Relaxed point defects in Nb2B3 (Cmcm)

Each is one defect in a periodic cell, named by the atoms that it adds and removes. Nearby atoms may have rearranged, and its site needn't be the most stable one. Unless it was free, the lattice is the bulk crystal's, which may come from another functional.

In in place of one Nb atom (B54InNb35), relaxed in r2SCAN:
90
Lattice="0 0 9.3836 4.9624 -9.7438 0 19.8497 -19.4876 0" pbc="T T T"
In 19.853 -23.581 0.783
B 18.157 -21.713 0.783
B 18.19 -19.93 0.783
Nb 16.546 -18.149 0.783
B 14.889 -16.383 0.783
Nb 11.553 -13.69 0.783
B 9.927 -11.988 0.783
B 6.628 -10.187 0.783
B 9.928 -10.181 0.783
Nb 4.966 -8.406 0.783
Nb 8.271 -8.406 0.783
B 3.325 -6.525 0.783
B 6.605 -6.525 0.783
Nb 3.339 -3.947 0.783
B 1.697 -2.226 0.783
B 23.162 -26.98 2.349
Nb 19.852 -20.829 2.336
B 18.194 -19.039 2.348
B 6.624 -9.295 2.348
B 6.618 -7.492 2.349
Nb 21.527 -25.301 2.353
B 18.145 -22.656 2.357
Nb 16.529 -20.82 2.353
B 14.89 -19.038 2.351
B 14.89 -17.238 2.351
Nb 13.216 -15.557 2.353
B 9.928 -12.956 2.354
Nb 8.289 -11.077 2.354
Nb 4.965 -5.8 2.351
B 1.71 -3.168 2.357
B 23.157 -26.012 3.908
Nb 19.852 -23.433 3.895
B 18.199 -21.736 3.913
B 18.193 -19.933 3.915
Nb 16.542 -18.138 3.915
B 14.891 -16.266 3.91
Nb 11.577 -13.69 3.914
B 9.928 -11.993 3.914
B 6.624 -10.189 3.915
B 9.928 -10.18 3.914
Nb 4.966 -8.409 3.901
Nb 8.276 -8.394 3.915
B 6.624 -6.525 3.908
Nb 3.316 -3.947 3.914
B 1.657 -2.249 3.913
B 23.163 -26.975 5.475
Nb 21.505 -25.28 5.475
B 18.198 -22.698 5.475
Nb 16.54 -20.825 5.475
Nb 19.853 -20.831 5.475
B 14.89 -19.037 5.475
B 18.197 -19.039 5.475
B 14.89 -17.228 5.475
Nb 13.238 -15.536 5.475
B 9.928 -12.956 5.475
Nb 8.278 -11.081 5.475
B 6.621 -9.296 5.475
B 6.617 -7.488 5.475
Nb 4.965 -5.794 5.475
B 1.657 -3.211 5.475
B 23.157 -26.012 7.042
B 18.198 -21.736 7.037
B 18.193 -19.933 7.035
Nb 16.542 -18.137 7.035
B 14.891 -16.266 7.04
Nb 11.577 -13.69 7.036
B 9.927 -11.993 7.036
B 6.625 -10.189 7.035
B 9.928 -10.18 7.036
Nb 4.966 -8.409 7.048
Nb 8.276 -8.393 7.035
B 6.624 -6.525 7.042
Nb 3.316 -3.947 7.036
B 1.657 -2.249 7.036
Nb 19.852 -23.433 7.054
B 23.162 -26.98 8.601
Nb 21.527 -25.301 8.596
B 18.145 -22.656 8.593
Nb 16.529 -20.82 8.596
Nb 19.851 -20.829 8.613
B 14.89 -19.038 8.598
B 18.194 -19.039 8.602
B 14.89 -17.238 8.599
Nb 13.216 -15.557 8.597
B 9.928 -12.956 8.596
Nb 8.289 -11.077 8.596
B 6.624 -9.295 8.601
B 6.618 -7.492 8.601
Nb 4.965 -5.8 8.598
B 1.71 -3.168 8.592

In in place of one B atom (B53InNb36), relaxed in r2SCAN:
90
Lattice="0 0 9.3836 4.9624 -9.7438 0 19.8497 -19.4876 0" pbc="T T T"
B 23.161 -26.012 0.782
Nb 19.85 -23.284 0.782
B 18.173 -21.72 0.782
B 18.21 -19.939 0.782
Nb 16.628 -18.219 0.782
In 14.887 -16.151 0.782
Nb 11.575 -13.682 0.782
B 9.925 -11.987 0.782
B 6.602 -10.195 0.782
B 9.925 -10.183 0.782
Nb 8.184 -8.475 0.782
Nb 4.962 -8.4 0.782
B 6.614 -6.524 0.782
Nb 3.312 -3.938 0.782
B 1.677 -2.232 0.782
B 9.925 -12.951 2.349
B 23.175 -26.985 2.352
B 18.185 -22.692 2.356
Nb 16.539 -20.829 2.352
Nb 19.85 -20.82 2.355
B 14.887 -19.057 2.367
B 18.21 -19.048 2.355
Nb 8.274 -11.086 2.352
B 6.602 -9.304 2.355
B 6.6 -7.498 2.352
Nb 4.962 -5.794 2.352
B 1.665 -3.204 2.356
Nb 21.644 -25.224 2.473
Nb 13.093 -15.481 2.473
B 14.887 -17.339 2.563
Nb 19.85 -23.429 3.91
B 18.193 -21.74 3.914
B 18.202 -19.943 3.913
Nb 16.571 -18.16 3.931
B 14.887 -16.269 3.944
Nb 11.568 -13.682 3.921
B 9.925 -11.987 3.913
B 6.61 -10.199 3.913
B 9.925 -10.2 3.922
Nb 4.962 -8.415 3.916
Nb 8.241 -8.416 3.931
B 3.349 -6.554 3.936
B 6.576 -6.554 3.936
Nb 3.319 -3.938 3.921
B 1.657 -2.252 3.914
B 23.177 -26.994 5.474
Nb 21.525 -25.292 5.474
B 18.195 -22.705 5.474
Nb 16.547 -20.831 5.474
Nb 19.85 -20.838 5.474
B 18.217 -19.06 5.474
B 14.887 -19.041 5.474
B 14.887 -17.232 5.474
Nb 13.212 -15.549 5.474
B 9.925 -12.947 5.474
Nb 8.265 -11.087 5.474
B 6.595 -9.316 5.474
B 6.598 -7.506 5.474
Nb 4.962 -5.785 5.474
B 1.655 -3.217 5.474
Nb 19.85 -23.429 7.038
B 18.193 -21.74 7.033
B 18.202 -19.943 7.034
Nb 16.571 -18.16 7.017
B 14.887 -16.269 7.003
Nb 11.568 -13.682 7.026
B 9.925 -11.987 7.034
B 6.61 -10.199 7.034
B 9.925 -10.2 7.025
Nb 4.962 -8.415 7.032
Nb 8.241 -8.416 7.017
B 3.349 -6.554 7.011
B 6.576 -6.554 7.011
Nb 3.319 -3.938 7.026
B 1.657 -2.252 7.033
B 14.887 -17.339 8.385
Nb 21.644 -25.224 8.475
Nb 13.093 -15.481 8.475
B 23.175 -26.985 8.596
B 18.185 -22.692 8.592
Nb 16.539 -20.829 8.596
Nb 19.85 -20.82 8.592
B 14.887 -19.057 8.581
B 18.21 -19.048 8.593
B 9.925 -12.951 8.599
Nb 8.274 -11.086 8.596
B 6.602 -9.304 8.593
B 6.6 -7.498 8.596
Nb 4.962 -5.794 8.595
B 1.665 -3.204 8.592
